Relaxed structures: Pnma NiSi(011) on R-3m YOF(0001)

3 cells of NiSi(011) on 8 of YOF(0001), with [01-1] along [10-10]; the film is strained by +1.1% and −1.2% in the plane and +0.4% along its normal. The learned potential PET-MAD placed the film on the substrate, for up to three pairs of terminations. DFT then relaxed up to 6 Å on each side of the interface, with the rest of the substrate held and the rest of the film rigid, and the same atoms of each slab alone.

The interface (48 F, 60 Ni, 48 O, 60 Si and 48 Y atoms), relaxed in r2SCAN+rVV10:
264
Lattice="0 6.5576 0 -15.1441 0 0 0 0 46.08" pbc="T T F"
F -13.249 1.097 6.808
F -9.463 1.097 6.808
F -5.676 1.097 6.808
F -1.89 1.097 6.808
F -15.142 4.375 6.808
F -11.356 4.375 6.808
F -7.569 4.375 6.808
F -3.784 4.375 6.808
Y -11.358 2.186 7.871
Y -7.572 2.186 7.871
Y -3.786 2.186 7.871
Y 0 2.186 7.871
Y -13.251 5.464 7.871
Y -9.465 5.464 7.871
Y -5.679 5.464 7.871
Y -1.893 5.464 7.871
O -15.143 0 8.442
O -11.357 0 8.442
O -7.571 0 8.442
O -3.784 0 8.442
O -13.25 3.279 8.442
O -9.464 3.279 8.442
O -5.678 3.279 8.442
O -1.891 3.279 8.442
O -11.358 2.186 10.127
O -7.572 2.186 10.127
O -3.785 2.186 10.127
O 0.001 2.186 10.127
O -13.251 5.465 10.127
O -9.464 5.465 10.127
O -5.678 5.465 10.127
O -1.892 5.465 10.127
Y -11.359 0.001 10.689
Y -7.573 0.001 10.689
Y -3.787 0.001 10.689
Y -0.001 0.001 10.689
Y -13.252 3.279 10.689
Y -9.466 3.279 10.689
Y -5.68 3.279 10.689
Y -1.894 3.279 10.689
F -13.251 1.093 11.749
F -9.465 1.093 11.749
F -5.679 1.093 11.749
F -1.893 1.093 11.749
F -11.358 4.372 11.749
F -7.572 4.372 11.749
F -3.786 4.372 11.749
F 0 4.372 11.749
F -11.358 0 13.105
F -7.572 0 13.105
F -3.786 0 13.105
F 0 0 13.105
F -13.251 3.279 13.105
F -9.465 3.279 13.105
F -5.679 3.279 13.105
F -1.893 3.279 13.105
Y -13.251 1.093 14.151
Y -9.465 1.093 14.151
Y -5.679 1.093 14.151
Y -1.893 1.093 14.151
Y -11.358 4.372 14.151
Y -7.572 4.372 14.151
Y -3.786 4.372 14.151
Y 0 4.372 14.151
O -11.358 2.186 14.707
O -7.572 2.186 14.707
O -3.786 2.186 14.707
O 0 2.186 14.707
O -13.251 5.465 14.707
O -9.465 5.465 14.707
O -5.679 5.465 14.707
O -1.893 5.465 14.707
O -13.251 1.093 16.424
O -9.465 1.093 16.424
O -5.679 1.093 16.424
O -1.893 1.093 16.424
O -11.358 4.372 16.424
O -7.572 4.372 16.424
O -3.786 4.372 16.424
O 0 4.372 16.424
Y -11.358 2.186 16.98
Y -7.572 2.186 16.98
Y -3.786 2.186 16.98
Y 0 2.186 16.98
Y -13.251 5.465 16.98
Y -9.465 5.465 16.98
Y -5.679 5.465 16.98
Y -1.893 5.465 16.98
F -11.358 0 18.026
F -7.572 0 18.026
F -3.786 0 18.026
F 0 0 18.026
F -13.251 3.279 18.026
F -9.465 3.279 18.026
F -5.679 3.279 18.026
F -1.893 3.279 18.026
F -11.338 2.173 19.368
F -7.549 2.185 19.381
F -3.801 2.183 19.415
F -0.028 2.191 19.397
F -13.271 5.452 19.368
F -9.437 5.47 19.398
F -5.664 5.462 19.415
F -1.916 5.464 19.381
Y -0.017 0.005 20.422
Y -13.278 3.275 20.394
Y -9.447 3.284 20.422
Y -11.331 6.554 20.394
Y -5.661 3.277 20.462
Y -1.885 3.26 20.473
Y -7.58 6.538 20.473
Y -3.803 6.556 20.462
O -13.232 1.067 20.929
O -11.377 4.345 20.929
O -9.422 1.13 21.002
O -5.725 1.094 21.045
O -1.927 1.064 21.017
O -7.537 4.342 21.017
O -3.74 4.373 21.045
O -0.042 4.409 21.001
O -13.319 3.257 22.59
O -11.29 6.536 22.59
O -3.851 0.023 22.742
O -15.135 0.086 22.684
O -5.613 3.302 22.742
O -9.473 3.366 22.685
O -1.839 3.175 22.776
O -7.627 6.453 22.778
Y -13.165 1.052 23.166
Y -11.445 4.331 23.166
Y -1.9 1.015 23.298
Y -5.752 1.094 23.293
Y -9.497 1.163 23.274
Y -7.563 4.293 23.298
Y -15.113 4.441 23.274
Y -3.712 4.373 23.293
F -11.434 2.192 24.08
F -7.55 2.154 24.055
F -1.914 5.433 24.055
F -13.174 5.471 24.079
F -3.807 2.181 24.484
F -5.656 5.46 24.484
F -14.689 2.284 24.553
F -9.929 5.566 24.558
Si -9.354 2.429 26.305
Si -4.343 2.354 26.3
Si -5.117 5.633 26.3
Si -0.107 5.707 26.305
Si -14.526 2.352 26.359
Si -10.079 5.631 26.361
Ni -5.983 1.046 27.008
Ni -11.012 1.062 27.038
Ni -13.591 4.34 27.035
Ni -3.477 4.324 27.007
Ni -1.002 1.051 27.103
Ni -8.458 4.33 27.102
Ni -8.556 0.438 27.242
Ni -3.524 0.419 27.237
Ni -5.936 3.698 27.236
Ni -0.904 3.717 27.242
Ni -13.643 0.476 27.319
Ni -10.961 3.754 27.322
Si -12.621 2.413 27.963
Si -7.587 2.356 28.014
Si -2.576 2.395 27.985
Si -1.873 5.634 28.014
Si -11.985 5.691 27.962
Si -6.883 5.674 27.986
Si -10.086 0.642 29.047
Si -5.058 0.626 29.041
Si -14.518 3.921 29.046
Si -4.402 3.905 29.041
Si -0.051 0.603 29.083
Si -9.409 3.881 29.083
Ni -11.085 2.578 29.803
Ni -6.034 2.564 29.782
Ni -1.002 2.567 29.787
Ni -8.458 5.846 29.788
Ni -3.426 5.843 29.782
Ni -13.519 5.857 29.803
Ni -13.596 1.991 30.059
Ni -3.51 2.003 30.118
Ni -11.007 5.269 30.058
Ni -5.949 5.283 30.118
Ni -8.534 1.997 30.159
Ni -0.925 5.276 30.158
Si -11.944 0.663 30.898
Si -6.896 0.658 30.916
Si -1.878 0.671 30.919
Si -12.66 3.943 30.897
Si -2.563 3.938 30.914
Si -7.582 3.95 30.918
Si -10.135 2.315 31.872
Si -5.087 2.315 31.872
Si -0.038 2.315 31.872
Si -14.469 5.595 31.872
Si -9.421 5.595 31.872
Si -4.373 5.595 31.872
Ni -13.526 0.993 32.655
Ni -8.478 0.993 32.655
Ni -3.43 0.993 32.655
Ni -11.078 4.272 32.651
Ni -6.03 4.272 32.651
Ni -0.982 4.272 32.651
Ni -11.001 0.421 32.998
Ni -5.952 0.421 32.998
Ni -0.904 0.421 32.998
Ni -13.604 3.696 32.995
Ni -8.555 3.696 32.995
Ni -3.507 3.696 32.995
Si -11.95 2.375 33.779
Si -6.902 2.375 33.779
Si -1.854 2.375 33.779
Si -12.654 5.652 33.777
Si -7.606 5.652 33.777
Si -2.558 5.652 33.777
Si -14.479 0.72 34.729
Si -9.431 0.72 34.729
Si -4.383 0.72 34.729
Si -10.124 3.999 34.727
Si -5.076 3.999 34.727
Si -0.028 3.999 34.727
Ni -13.534 2.66 35.512
Ni -8.486 2.66 35.512
Ni -3.438 2.66 35.512
Ni -11.068 5.939 35.509
Ni -6.02 5.939 35.509
Ni -0.972 5.939 35.509
Ni -10.988 2.105 35.838
Ni -5.94 2.105 35.838
Ni -0.892 2.105 35.838
Ni -13.616 5.383 35.837
Ni -8.568 5.383 35.837
Ni -3.52 5.383 35.837
Si -12.633 0.768 36.58
Si -7.585 0.768 36.58
Si -2.537 0.768 36.58
Si -11.971 4.049 36.581
Si -6.923 4.049 36.581
Si -1.875 4.049 36.581
Si -14.488 2.273 37.641
Si -9.44 2.273 37.641
Si -4.392 2.273 37.641
Si -10.116 5.55 37.643
Si -5.068 5.55 37.643
Si -0.02 5.55 37.643
Ni -11.104 0.941 38.334
Ni -6.056 0.941 38.334
Ni -1.008 0.941 38.334
Ni -13.498 4.221 38.339
Ni -8.45 4.221 38.339
Ni -3.402 4.221 38.339
Ni -13.568 0.318 38.574
Ni -8.52 0.318 38.574
Ni -3.472 0.318 38.574
Ni -11.036 3.599 38.572
Ni -5.988 3.599 38.572
Ni -0.94 3.599 38.572
Si -12.7 2.283 39.297
Si -7.652 2.283 39.297
Si -2.604 2.283 39.297
Si -11.901 5.564 39.303
Si -6.853 5.564 39.303
Si -1.805 5.564 39.303

The strained slab of Pnma NiSi(011) alone (60 Ni and 60 Si atoms), relaxed in r2SCAN+rVV10:
120
Lattice="0 6.5576 0 -15.1441 0 0 0 0 26.88" pbc="T T F"
Si -14.421 2.349 6.899
Si -9.373 2.349 6.899
Si -4.324 2.349 6.899
Si -10.181 5.628 6.899
Si -5.133 5.628 6.899
Si -0.085 5.628 6.899
Ni -11.041 1.028 7.677
Ni -5.993 1.028 7.677
Ni -0.945 1.028 7.677
Ni -13.561 4.306 7.676
Ni -8.513 4.306 7.676
Ni -3.465 4.306 7.676
Ni -13.626 0.401 7.899
Ni -8.578 0.401 7.899
Ni -3.53 0.401 7.899
Ni -10.975 3.679 7.899
Ni -5.927 3.679 7.899
Ni -0.879 3.679 7.899
Si -12.644 2.347 8.618
Si -7.596 2.347 8.618
Si -2.548 2.347 8.618
Si -11.957 5.626 8.618
Si -6.909 5.626 8.618
Si -1.861 5.626 8.618
Si -10.103 0.58 9.66
Si -5.055 0.58 9.66
Si -0.007 0.58 9.66
Si -14.499 3.858 9.659
Si -9.451 3.858 9.659
Si -4.403 3.858 9.659
Ni -11.086 2.522 10.413
Ni -6.038 2.522 10.413
Ni -0.99 2.522 10.413
Ni -13.516 5.801 10.413
Ni -8.468 5.801 10.413
Ni -3.42 5.801 10.413
Ni -13.594 1.957 10.745
Ni -8.546 1.957 10.745
Ni -3.498 1.957 10.745
Ni -11.008 5.236 10.745
Ni -5.959 5.236 10.745
Ni -0.911 5.236 10.744
Si -11.952 0.623 11.525
Si -6.904 0.623 11.525
Si -1.855 0.623 11.525
Si -12.65 3.902 11.523
Si -7.602 3.902 11.523
Si -2.554 3.902 11.523
Si -10.134 2.253 12.487
Si -5.085 2.253 12.487
Si -0.037 2.253 12.487
Si -14.468 5.534 12.488
Si -9.42 5.534 12.488
Si -4.372 5.534 12.488
Ni -13.525 0.931 13.271
Ni -8.477 0.931 13.271
Ni -3.429 0.931 13.271
Ni -11.077 4.211 13.266
Ni -6.029 4.211 13.266
Ni -0.981 4.211 13.266
Ni -10.999 0.36 13.614
Ni -5.951 0.36 13.614
Ni -0.903 0.36 13.614
Ni -13.602 3.635 13.61
Ni -8.554 3.635 13.61
Ni -3.506 3.635 13.61
Si -11.949 2.313 14.394
Si -6.901 2.313 14.394
Si -1.853 2.313 14.394
Si -12.653 5.591 14.393
Si -7.605 5.591 14.393
Si -2.557 5.591 14.393
Si -14.478 0.659 15.345
Si -9.43 0.659 15.345
Si -4.382 0.659 15.345
Si -10.123 3.937 15.343
Si -5.075 3.937 15.343
Si -0.027 3.937 15.343
Ni -13.533 2.599 16.128
Ni -8.485 2.599 16.128
Ni -3.437 2.599 16.128
Ni -11.067 5.877 16.125
Ni -6.019 5.877 16.125
Ni -0.971 5.877 16.125
Ni -10.987 2.044 16.453
Ni -5.939 2.044 16.453
Ni -0.891 2.044 16.453
Ni -13.615 5.321 16.452
Ni -8.567 5.321 16.452
Ni -3.519 5.321 16.452
Si -12.632 0.707 17.196
Si -7.584 0.707 17.196
Si -2.536 0.707 17.196
Si -11.97 3.987 17.196
Si -6.922 3.987 17.196
Si -1.874 3.987 17.196
Si -14.487 2.211 18.256
Si -9.439 2.211 18.256
Si -4.391 2.211 18.256
Si -10.115 5.488 18.258
Si -5.067 5.488 18.258
Si -0.019 5.488 18.258
Ni -11.103 0.879 18.95
Ni -6.055 0.879 18.95
Ni -1.007 0.879 18.95
Ni -13.497 4.16 18.954
Ni -8.449 4.16 18.954
Ni -3.401 4.16 18.954
Ni -13.567 0.256 19.189
Ni -8.519 0.256 19.189
Ni -3.471 0.256 19.189
Ni -11.035 3.537 19.187
Ni -5.987 3.537 19.187
Ni -0.939 3.537 19.187
Si -12.699 2.222 19.912
Si -7.651 2.222 19.912
Si -2.603 2.222 19.912
Si -11.9 5.503 19.919
Si -6.852 5.503 19.919
Si -1.804 5.503 19.919
